Relaxed crystal structures

Pr3NiTe (P21/m), relaxed in r2SCAN+rVV10:
{"group": "P2_1/m", "cell": {"a": 8.208, "b": 4.101, "c": 8.895, "beta": 104.1}, "sites": [["Pr", "2e", 0.0746, 0.25, 0.2612], ["Pr", "2e", 0.3017, 0.25, 0.942], ["Pr", "2e", 0.6842, 0.25, 0.4083], ["Ni", "2e", 0.0588, 0.25, 0.5789], ["Te", "2e", 0.6121, 0.25, 0.7629]]}

PrNiBi (F-43m), relaxed in r2SCAN+rVV10:
{"group": "F-43m", "cell": {"a": 6.606}, "sites": [["Pr", "4a", 0, 0, 0], ["Bi", "4b", 0.5, 0.5, 0.5], ["Ni", "4c", 0.25, 0.25, 0.25]]}

PrRhTe (F-43m), relaxed in r2SCAN+rVV10:
{"group": "F-43m", "cell": {"a": 6.658}, "sites": [["Pr", "4a", 0, 0, 0], ["Te", "4b", 0.5, 0.5, 0.5], ["Rh", "4c", 0.25, 0.25, 0.25]]}

PrRhTe (F-43m), relaxed in r2SCANh:
{"group": "F-43m", "cell": {"a": 6.669}, "sites": [["Pr", "4a", 0, 0, 0], ["Te", "4b", 0.5, 0.5, 0.5], ["Rh", "4c", 0.25, 0.25, 0.25]]}

PrIrTe (F-43m), relaxed in r2SCAN+rVV10:
{"group": "F-43m", "cell": {"a": 6.686}, "sites": [["Pr", "4a", 0, 0, 0], ["Te", "4b", 0.5, 0.5, 0.5], ["Ir", "4c", 0.25, 0.25, 0.25]]}

PrNiSb (F-43m), relaxed in r2SCAN+rVV10:
{"group": "F-43m", "cell": {"a": 6.505}, "sites": [["Pr", "4a", 0, 0, 0], ["Sb", "4b", 0.5, 0.5, 0.5], ["Ni", "4c", 0.25, 0.25, 0.25]]}

Pr2NiSb2 (I-42d), relaxed in r2SCAN+rVV10:
{"group": "I-42d", "cell": {"a": 6.481, "c": 12.856}, "sites": [["Ni", "4a", 0, 0, 0], ["Sb", "8d", 0.216, 0.25, 0.125], ["Pr", "8d", 0.718, 0.25, 0.125]]}

Pr3RhTe4 (I-42d), relaxed in r2SCAN+rVV10:
{"group": "I-42d", "cell": {"a": 9.721, "c": 9.695}, "sites": [["Rh", "4a", 0, 0, 0], ["Pr", "4b", 0, 0, 0.5], ["Pr", "8d", 0.1362, 0.25, 0.125], ["Te", "16e", 0.0708, 0.3244, 0.4552]]}

Pr3RhTe4 (Cc), relaxed in r2SCAN+rVV10:
{"group": "Cc", "cell": {"a": 9.671, "b": 13.731, "c": 8.411, "beta": 124.99}, "sites": [["Rh", "4a", 0.6875, 0.9377, 0.875], ["Pr", "4a", 0.9395, 0.1875, 0.3684], ["Pr", "4a", 0.3111, 0.0628, 0.1194], ["Pr", "4a", 0.7533, 0.8727, 0.2501], ["Te", "4a", 0.0003, 0.004, 0.1501], ["Te", "4a", 0.6013, 0.2534, 0.3345], ["Te", "4a", 0.8319, 0.6695, 0.5003], ["Te", "4a", 0.5741, 0.0777, -0.0011]]}

Pr3IrTe4 (Cc), relaxed in r2SCAN+rVV10:
{"group": "Cc", "cell": {"a": 9.687, "b": 13.746, "c": 8.421, "beta": 124.88}, "sites": [["Ir", "4a", 0.6875, 0.9386, 0.875], ["Pr", "4a", 0.9417, 0.1871, 0.3691], ["Pr", "4a", 0.3117, 0.0632, 0.1208], ["Pr", "4a", 0.7551, 0.8714, 0.2526], ["Te", "4a", 0, 0.0045, 0.1524], ["Te", "4a", 0.6033, 0.2531, 0.3326], ["Te", "4a", 0.8344, 0.6677, 0.5027], ["Te", "4a", 0.5764, 0.0779, 1.001]]}

Pr3RhTe4 (P32), relaxed in r2SCAN+rVV10:
{"group": "P3_2", "cell": {"a": 13.737, "c": 8.4}, "sites": [["Rh", "3a", 0.5011, 0.4602, 0.0824], ["Rh", "3a", 0.833, 0.1227, 0.4166], ["Pr", "3a", 0.8357, 0.6264, 0.4212], ["Pr", "3a", 0.1664, 0.2938, 0.7525], ["Pr", "3a", 0.4949, 0.9569, 0.0834], ["Pr", "3a", 0.5022, 0.2129, 0.5856], ["Pr", "3a", 0.8321, 0.8738, 0.9152], ["Pr", "3a", 0.1687, 0.544, 0.2447], ["Te", "3a", 0.6682, 0.6709, 0.1494], ["Te", "3a", 0.6682, 0.6667, 0.6597], ["Te", "3a", 0.7853, 0.393, 0.6241], ["Te", "3a", 0.1151, 0.0608, 0.956], ["Te", "3a", 0.451, 0.7307, 0.2768], ["Te", "3a", 0.2819, 0.4013, 0.1093], ["Te", "3a", 0.6143, 0.0625, 0.4453], ["Te", "3a", 0.9597, 0.7331, 0.7823]]}

Pr3RhTe4 (R3m), relaxed in r2SCAN+rVV10:
{"group": "R3m", "cell": {"a": 9.139, "c": 11.173}, "sites": [["Rh", "3a", 0, 0, 0.245], ["Te", "3a", 0, 0, 0.48], ["Te", "9b", 0.8367, 0.1633, 0.1513], ["Pr", "9b", 0.1723, 0.8277, 0.3218]]}
